Relaxed structures: amorphous Bi44Si40Pb16 oxide

A learned potential made each cell by melting and quenching, and DFT then relaxed it at 0 K.

A cell of the glass, with its volume free (Bi16O60Pb6Si15), relaxed in r2SCAN+rVV10:
97
Lattice="11.4982 0 0 0 11.4982 0 0 0 11.4982" pbc="T T T"
O 9.597 7.554 0.272
O 9.917 5.133 0.385
Si 5.205 11.425 0.595
Bi 8.6 0.221 0.829
Bi 11.202 9.101 0.784
Bi 3.054 8.229 0.94
Si 5.51 5.237 0.963
O 6.302 0.967 1.207
O 6.897 4.432 1.193
O 1.722 1.585 1.311
Pb 11.224 3.237 1.273
Bi 7.074 8.303 1.265
O 5.451 6.779 1.449
O 1.778 4.897 1.542
Si 9.722 6.357 1.543
O 4.905 10.116 1.598
O 1.766 9.727 1.815
O 4.411 4.377 1.886
O 8.638 9.886 2.049
O 9.417 1.666 2.078
O 8.229 6.77 2.213
O 10.959 7.269 2.331
Si 2.937 4.476 2.565
Si 2.5 1.503 2.737
O 4.011 0.903 2.756
O 9.918 5.146 2.885
Pb 5.902 2.221 2.974
O 2.628 3.058 3.302
O 6.427 8.731 3.43
O 3.474 8.13 3.477
Bi 4.781 10.235 3.738
O 10.916 10.477 3.7
O 2.983 5.528 3.816
O 1.638 0.752 3.887
Pb 7.887 5.046 3.909
O 6.391 0.163 4.026
Bi 0.15 5.883 4.005
Bi 9.41 8.951 4.016
Bi 1.433 10.016 3.995
Bi 10.335 1.433 4.445
O 5.378 6.464 4.401
Si 3.772 6.836 4.394
Si 6.404 7.702 4.749
O 7.862 7.107 5.015
O 0.447 7.881 4.957
O 8.326 1.442 5.169
Si 7.414 0.128 5.305
O 10.168 3.439 5.321
O 8.31 10.28 5.293
O 3.307 7.007 5.938
O 5.762 8.604 5.935
O 10.694 5.795 5.999
O 11.414 0.82 6.272
Bi 2.344 2.106 6.388
Si 0.043 8.31 6.517
O 9.981 8.681 6.487
Si 9.969 4.445 6.562
O 0.815 9.769 6.574
O 6.594 11.477 6.698
O 8.412 4.847 6.913
O 4.356 2.085 7.078
Pb 1.82 5.592 7.108
O 2.263 0.225 7.232
Si 0.699 11.266 7.209
Bi 8.096 9.155 7.53
O 6.229 6.154 7.607
O 0.617 7.412 7.743
Bi 4.667 7.69 7.708
O 10.544 3.893 8.004
Si 7.772 5.817 8.101
O 1.447 2.734 8.244
Bi 5.629 0.924 8.278
O 8.708 7.111 8.43
O 3.519 5.798 8.636
O 4.615 10.639 8.656
O 0.08 11.27 8.699
O 8.93 10.688 8.829
Pb 5.193 4.244 8.889
Si 0.281 3.546 9.031
O 6.224 8.633 9.176
O 7.576 4.925 9.444
O 0.863 5.053 9.384
Si 10.361 10.647 9.585
Bi 10.737 6.96 9.812
O 10.766 9.1 9.902
Si 5.203 9.694 9.868
O 11.438 2.792 10.421
O 3.066 3.266 10.527
O 3.961 8.933 10.576
Bi 2.11 1.397 10.667
Bi 2.64 5.321 10.741
O 4.977 5.204 10.929
O 6.083 10.614 10.92
Pb 8.311 3.686 11.114
O 10.434 11.356 11.05
O 4.016 0.611 11.293
O 1.062 7.68 11.344

A cell of the glass, with its volume free (Bi16O60Pb6Si15), relaxed in r2SCAN+rVV10:
97
Lattice="11.5611 0 0 0 11.5611 0 0 0 11.5611" pbc="T T T"
O 1.397 1.073 0.092
O 4.199 3.174 0.111
Si 0.305 9.574 0.099
O 8.2 8.662 0.17
Bi 5.899 8.02 0.286
O 10.38 1.709 0.445
O 6.6 4.229 0.414
O 10.788 8.404 0.456
Bi 6.014 2.053 0.801
O 8.157 11.357 1.142
O 0.954 9.972 1.523
O 8.141 2.657 1.63
O 0.877 5.744 1.852
Bi 2.325 11.49 2.106
Bi 9.351 1.112 2.328
Bi 2.172 7.313 2.342
O 5.881 9.488 2.263
O 9.48 4.989 2.458
Pb 11.528 4.036 2.656
Bi 8.017 9.536 2.66
O 7.651 7.328 2.776
O 3.248 9.625 2.904
O 5.874 2.285 3.003
Bi 7.624 4.091 3.283
O 3.854 6.306 3.329
Si 4.762 9.894 3.404
O 4.768 11.542 3.533
O 7.411 0.112 3.804
O 1.034 0.293 3.757
Bi 9.596 6.724 3.751
Si 6.025 0.966 3.892
O 8.785 2.686 4.332
O 1.3 7.408 4.388
O 4.671 4.11 4.644
Si 3.67 5.383 4.65
O 2.1 4.873 4.772
O 11.172 5.259 4.781
Pb 6.408 7.088 4.833
O 5.156 9.196 4.787
O 8.278 8.782 4.976
O 8.342 5.65 5.061
Si 0.966 6.026 5.202
Bi 0.731 10.409 5.238
O 10.085 10.781 5.227
O 5.929 1.423 5.467
Pb 0.615 2.614 5.706
Si 9.051 9.764 6.013
Bi 8.475 1.235 6.052
O 3.938 6.158 6.068
O 3.008 1.854 6.154
O 3.006 10.654 6.294
Bi 4.808 2.98 6.441
O 0.906 0.461 6.69
Pb 5.537 10.457 6.689
O 1.117 6.417 6.779
Bi 3.045 7.886 6.922
O 8.017 10.685 6.852
Si 2.545 0.482 7.006
O 9.977 8.857 7.045
O 10.212 2.151 7.172
Bi 8.335 4.692 7.527
O 6.526 5.922 7.452
O 5.204 8.226 7.504
O 7.142 2.078 7.699
O 0.76 3.446 7.94
O 9.713 6.356 7.931
Si 9.316 7.911 8.194
O 7.716 8.151 8.161
Si 6.313 7.314 8.274
O 3.006 0.632 8.52
Si 10.966 2.689 8.507
Pb 0.37 5.693 8.806
O 2.713 7.383 9.013
O 5.75 0.119 9.061
Si 6.412 1.67 9.081
O 5.108 2.668 9.192
O 10.078 3.87 9.188
O 7.449 4.515 9.522
O 3.772 9.749 9.548
O 11.361 1.515 9.567
O 9.861 8.354 9.655
O 5.971 7.091 9.84
Si 2.912 8.494 10.197
Si 4.803 10.854 10.161
Bi 2.916 2.028 10.255
Bi 5.352 4.654 10.296
O 7.366 1.71 10.382
O 1.416 9.035 10.608
Pb 8.262 10.878 10.557
O 5.942 10.007 10.981
O 11.079 10.875 11.026
O 4.072 0.39 11.108
Si 11.438 0.931 11.089
Bi 8.786 4.122 11.201
O 9.33 6.242 11.184
Si 9.494 7.814 11.187
O 3.666 7.953 11.525

A cell of the glass, with its volume free (Bi18O63Pb6Si15), relaxed in r2SCAN+rVV10:
102
Lattice="11.6798 0 0 0 11.6798 0 0 0 11.6798" pbc="T T T"
O 5.433 4.001 0.308
Bi 9.843 0.391 0.532
O 7.489 1.509 0.487
O 1.114 6.226 0.54
Bi 7.475 8.138 0.637
O 10.778 8.566 0.607
O 0.032 10.994 0.85
O 11.232 2.59 1.006
Si 6.611 4.9 0.953
Bi 4.002 2.579 1.164
Si 11.445 9.623 1.674
O 7.526 3.861 1.842
O 6.017 9.366 1.815
Si 7.248 2.232 1.917
O 5.99 6.109 1.879
Bi 3.928 9.554 2.005
O 3.594 7.373 2.127
O 1.135 8.95 2.237
O 5.764 2.032 2.521
Si 11.392 3.235 2.505
Bi 1.226 6.806 2.594
O 10.333 4.466 2.703
O 1.226 3.667 2.83
Si 4.631 6.314 2.805
O 8.365 1.572 2.901
O 10.369 10.092 2.854
O 3.91 4.877 2.994
O 10.734 7.054 3.069
O 10.895 2.041 3.534
Si 10.122 5.72 3.764
Pb 7.433 7.994 3.95
Si 9.421 1.711 4.141
O 5.276 7.017 4.142
O 3.363 2.047 4.207
O 8.542 5.9 4.151
Bi 1.678 0.358 4.349
Si 10.381 10.469 4.449
O 3.481 10.961 4.363
Bi 2.583 4.076 4.591
O 9.571 0.197 4.737
Bi 5.102 0.83 4.672
Bi 7.128 4.208 5.007
O 2.355 6.719 5.039
O 11.014 5.427 5.1
O 0.185 10.484 5.059
O 8.879 2.798 5.192
O 9.446 9.351 5.173
O 4.721 4.942 5.738
O 5.971 2.497 6.14
Bi 4.12 6.985 6.076
Pb 0.242 7.436 6.072
O 7.191 8.443 6.149
O 0.582 2.675 6.367
O 2.049 0.528 6.479
Si 8.64 9.03 6.582
O 5.285 11.429 6.635
O 3.125 2.939 6.859
Bi 10.652 4.078 7.024
O 7.324 4.988 6.953
Si 1.832 2.02 7.131
Bi 7.496 0.552 7.229
O 9.51 7.802 7.235
O 0.64 5.498 7.353
Bi 3.58 10.459 7.384
Bi 4.921 3.825 7.518
O 8.618 10.321 7.556
O 3.297 5.68 7.865
O 9.242 1.732 7.984
Si 1.782 6.084 8.349
Bi 8.106 6.607 8.324
O 1.696 7.706 8.295
Pb 11.046 11.074 8.28
O 1.721 1.76 8.749
O 9.634 5.36 8.804
O 4.504 9.258 8.948
O 3.853 0.213 9.075
O 11.097 3.169 9.092
O 6.881 0.543 9.226
O 1.547 10.864 9.28
Si 9.814 2.212 9.413
Pb 5 7.093 9.529
Si 2.363 0.527 9.685
O 1.487 5.428 9.821
O 10.935 9.441 9.764
O 10.463 0.875 10.191
Bi 6.555 2.335 10.381
O 8.823 2.999 10.409
O 9.06 7.649 10.535
Pb 1.618 8.865 10.471
Bi 5.317 10.601 10.521
O 6.214 8.477 10.771
Bi 0.902 2.94 10.908
Si 9.931 8.966 10.91
Pb 9.761 5.212 11.048
O 3.454 6.767 11.02
O 2.135 1.161 11.157
O 4.878 1.369 11.349
Si 2.3 5.68 11.254
O 7.486 5.681 11.529
O 8.874 10.115 11.474
O 2.712 4.139 11.623
O 3.56 9.99 11.631

A cell of the glass, with its volume free (Bi16O60Pb6Si15), relaxed in r2SCAN+rVV10:
97
Lattice="11.5509 0 0 0 11.5509 0 0 0 11.5509" pbc="T T T"
O 1.743 4.586 0.06
Pb 5.085 2.036 0.276
Bi 1.482 10.938 0.72
O 2.05 7.175 0.953
O 9.344 8.612 1.005
O 10.043 2.812 1.104
O 4.07 5.359 1.124
O 6.068 7.655 1.079
Si 2.475 5.61 1.156
O 7.471 1.825 1.306
Bi 0.535 2.686 1.51
O 3.115 0.775 1.654
Bi 8.128 3.782 1.783
O 0.361 0.579 2.106
Pb 4.908 8.936 2.353
O 1.233 9.657 2.441
Si 9.731 8.435 2.586
Bi 8.33 0.25 2.696
O 1.956 5.235 2.656
O 10.899 7.334 2.767
O 6.905 10.03 3.02
Bi 1.406 7.546 3.067
Si 3.423 1.055 3.212
O 9.99 9.943 3.158
O 5.034 1.29 3.298
O 6.503 3.575 3.442
O 8.444 7.891 3.455
O 2.782 2.509 3.686
Pb 4.128 5.002 3.816
O 10.105 1.046 3.947
Bi 0.183 10.955 3.941
Si 7.299 8.859 4.108
Si 6.1 2.19 4.193
O 9.464 3.645 4.199
O 2.762 11.514 4.222
O 5.928 7.975 4.256
O 7.38 1.175 4.352
O 0.42 2.744 4.647
Si 10.359 2.432 4.746
Si 1.994 2.873 5.095
Bi 8.312 5.231 5.316
O 2.476 4.371 5.42
O 3.835 6.779 5.42
O 5.45 2.474 5.642
O 0.901 7.113 5.573
O 7.594 9.507 5.578
O 10.178 8.441 5.849
O 4.732 10.286 5.867
O 10.234 5.707 6.13
O 2.448 1.936 6.349
O 10.123 2.084 6.34
Si 10.99 7.147 6.287
Bi 5.185 8.281 6.46
Bi 2.837 11.24 6.45
Pb 6.555 0.122 6.636
Bi 2.391 6.21 6.831
O 0.248 11.543 6.781
O 8.14 3.916 6.904
O 7.565 6.873 7.116
O 9.116 11.303 7.141
Si 10.435 0.67 7.222
Bi 8.751 9.18 7.395
Pb 4.542 3.069 7.613
O 3.102 8.24 7.596
O 4.407 0.758 7.906
O 11.354 7.223 7.934
Bi 9.877 3.745 8.05
O 6.623 9.817 8.197
O 10.519 1.461 8.685
Si 7.631 6.401 8.656
O 1.457 3.786 9.036
O 6.796 5.038 8.956
O 9.231 6.065 9.014
Bi 1.333 1.654 9.18
Si 10.653 6.806 9.346
O 2.895 10.742 9.271
Si 4.047 0.325 9.473
O 5.944 2.684 9.639
O 2.617 6.136 9.633
Bi 2.524 8.488 9.627
O 8.607 3.183 9.709
O 7.127 7.456 9.753
Si 7.096 3.757 9.952
Si 1.506 5.05 10.045
O 3.326 1.663 10.115
O 11.536 5.666 10.05
O 10.527 8.102 10.258
Bi 6.527 9.564 10.315
O 8.74 10.045 10.339
O 4.443 8.361 10.391
O 5.261 0.002 10.485
Pb 9.572 1.115 10.914
Bi 5.331 6.414 11.145
O 0.56 1.578 11.176
Si 9.904 9.308 11.185
O 6.961 4.33 11.484
O 11.022 10.435 11.458

A cell of the glass, with its volume free (Bi16O60Pb6Si15), relaxed in r2SCAN+rVV10:
97
Lattice="11.5512 0 0 0 11.5512 0 0 0 11.5512" pbc="T T T"
Pb 5.887 5.883 0.173
Si 11.538 7.571 0.233
O 11.009 9.178 0.205
Pb 5.405 10.313 0.176
O 1.452 3.975 0.281
O 3.571 5.483 0.283
O 2.475 1.144 0.384
O 1.551 7.577 0.631
Bi 0.391 2.047 0.908
O 5.5 7.673 1.43
O 10.746 6.894 1.514
Si 10.768 10.072 1.605
O 9.145 10.321 1.574
O 7.781 5.812 1.696
O 0.038 11.427 1.676
O 3.981 9.799 1.946
O 5.86 4.049 1.996
O 6.627 11.041 1.987
Bi 3.866 2.776 2.104
Bi 2.056 6.022 2.089
O 8.609 1.271 2.237
O 10.632 3.009 2.541
Si 4.503 8.348 2.509
Si 8.146 11.272 2.474
O 1.641 2.201 2.675
Si 7.122 4.733 2.725
O 11.142 9.088 2.866
Bi 2.381 11.211 2.995
O 3.317 7.427 3.082
Si 10.943 7.446 3.06
Bi 7.618 7.676 3.137
Si 9.251 2.448 3.161
O 4.061 1.01 3.286
O 8.152 3.635 3.354
O 3.401 4.312 3.542
O 0.679 6.797 3.761
O 5.508 8.654 3.789
O 6.804 5.783 3.977
O 9.637 7.134 3.951
O 8.202 10.841 4.038
Bi 5.442 10.798 4.226
Bi 0.617 2.642 4.581
O 9.625 1.905 4.655
O 3.373 10.18 4.686
O 1.186 0.527 4.809
Si 3.395 4.398 5.168
O 7.553 7.896 5.414
O 3.234 5.958 5.613
Bi 2.443 8.123 5.595
Bi 9.3 5.247 5.691
O 2.307 3.378 5.774
O 4.897 4.047 5.815
Bi 8.685 0.401 5.958
Bi 5.62 6.277 6.006
O 10.61 11.045 5.991
Si 0.62 11.428 6.199
O 6.229 10.175 6.271
Bi 10.559 8.593 6.641
Si 7.285 8.977 6.57
O 7.468 5.071 6.773
O 1.321 10.091 6.786
O 10.476 3.769 6.852
O 4.017 8.194 7.017
O 8.67 9.691 7.046
O 0.748 1.143 7.207
O 9.868 6.57 7.284
O 1.218 7.35 7.606
O 5.825 1.45 7.681
O 6.771 8.024 7.822
Pb 4.692 11.063 7.93
O 9.082 1.708 7.963
Bi 4.655 3.345 7.965
Si 10.005 3.021 8.224
O 5.066 5.672 8.155
Bi 0.201 5.766 8.646
O 10.777 9.085 8.657
Si 0.73 1.299 8.829
Bi 3.622 7.101 8.85
Bi 7.639 5.437 8.872
O 11.366 2.62 9.094
O 6.458 3.652 9.117
O 6.478 10.313 9.129
O 9.278 4.105 9.194
Pb 1.281 9.608 9.151
O 2.289 1.535 9.25
Si 6.631 8.698 9.339
Pb 7.202 1.556 9.472
O 2.307 5.081 9.465
O 0.182 0.003 9.587
O 5.28 8.063 9.989
Pb 9.342 10.148 9.964
O 7.939 8.371 10.211
O 4.568 0.65 10.316
O 11.216 6.898 10.375
Si 3.259 1.538 10.58
O 3.708 3.143 10.635
Si 2.695 4.448 10.915

A cell of the glass, with its volume free (Bi16O60Pb6Si15), relaxed in r2SCAN+rVV10:
97
Lattice="11.5817 0 0 0 11.5817 0 0 0 11.5817" pbc="T T T"
O 3.267 4.958 0.118
O 6.474 9.746 0.135
O 7.926 7.299 0.235
Si 7.886 10.511 0.217
Si 6.994 1.916 0.437
Bi 4.109 9.564 0.58
O 8.087 3.155 0.675
O 1.313 0.09 0.773
O 7.722 0.463 0.787
O 8.754 9.636 1.334
O 0.846 3.933 1.394
O 5.858 2.225 1.577
Si 8.504 7.995 1.6
O 9.961 7.287 1.826
O 10.875 1.66 2.042
Bi 10.305 3.625 2.046
Pb 0.856 7.849 2.063
O 2.532 9.853 2.333
Si 1.552 11.147 2.312
Pb 2.88 3.989 2.392
Bi 6.769 3.76 2.719
Bi 9.82 0.114 2.938
O 7.544 7.826 2.888
O 0.147 10.671 2.981
O 2.303 0.8 3.068
O 2.085 5.976 3.173
O 8.378 2.583 3.37
O 10.735 3.961 4.146
Bi 7.238 9.57 4.238
Pb 9.56 6.723 4.322
O 0.238 7.254 4.442
Si 2.349 1.27 4.616
O 1.381 2.57 4.677
O 6.128 3.125 4.671
Si 1.524 6.279 4.663
O 9.302 9.019 4.653
O 9.626 0.589 5.043
O 3.883 1.666 4.951
O 3.766 4.257 5.066
O 5.686 8.386 5.069
Si 0.247 3.581 5.251
Si 4.71 2.975 5.452
O 1.84 0.137 5.629
Bi 8.239 2.195 5.566
O 1.075 4.967 5.578
Bi 2.427 9.633 5.582
O 6.627 0.731 5.717
O 2.574 6.997 5.701
Si 5.996 7.532 6.407
O 5.363 6.071 6.509
O 7.609 7.284 6.463
O 0.563 9.351 6.482
O 7.607 10.018 6.482
Bi 9.952 10.177 6.479
O 11.196 2.978 6.624
Bi 3.5 5.267 6.928
O 9.648 5.705 6.861
Si 6.922 11.395 7.027
O 4.923 3.081 7.064
Pb 0.4 7.362 7.389
Si 8.767 6.892 7.532
O 3.266 9.882 7.504
O 9.777 8.191 7.7
O 5.507 8.385 7.723
O 8.094 0.655 7.786
O 5.62 11.033 7.954
Bi 0.97 1.277 8.058
Si 4.665 9.706 8.265
Bi 10.64 4.238 8.405
O 2.373 2.973 8.474
O 8.727 3.332 8.621
O 10.725 11.365 8.608
O 8.16 6.475 8.987
Bi 4.351 2.443 9.08
O 1.016 8.381 9.326
O 11.248 2.341 9.403
O 4.704 4.54 9.47
Bi 9.189 1.04 9.558
O 3.015 6.582 9.658
O 1.752 0.167 9.848
O 4.588 9.359 9.844
Bi 7.766 4.381 10.241
Bi 6.607 8.099 10.159
Si 1.833 7.472 10.401
Pb 11.566 10.214 10.374
O 8.687 10.509 10.406
O 6.646 2.08 10.451
Si 4.128 5.665 10.506
O 9.852 4.83 10.694
Pb 10.105 7.023 10.777
Bi 1.364 4.032 10.922
O 5.308 6.628 11.043
O 0.829 6.408 11.132
Si 2.405 0.671 11.268
O 2.663 2.265 11.275
O 2.333 8.484 11.554
O 3.827 11.545 11.568
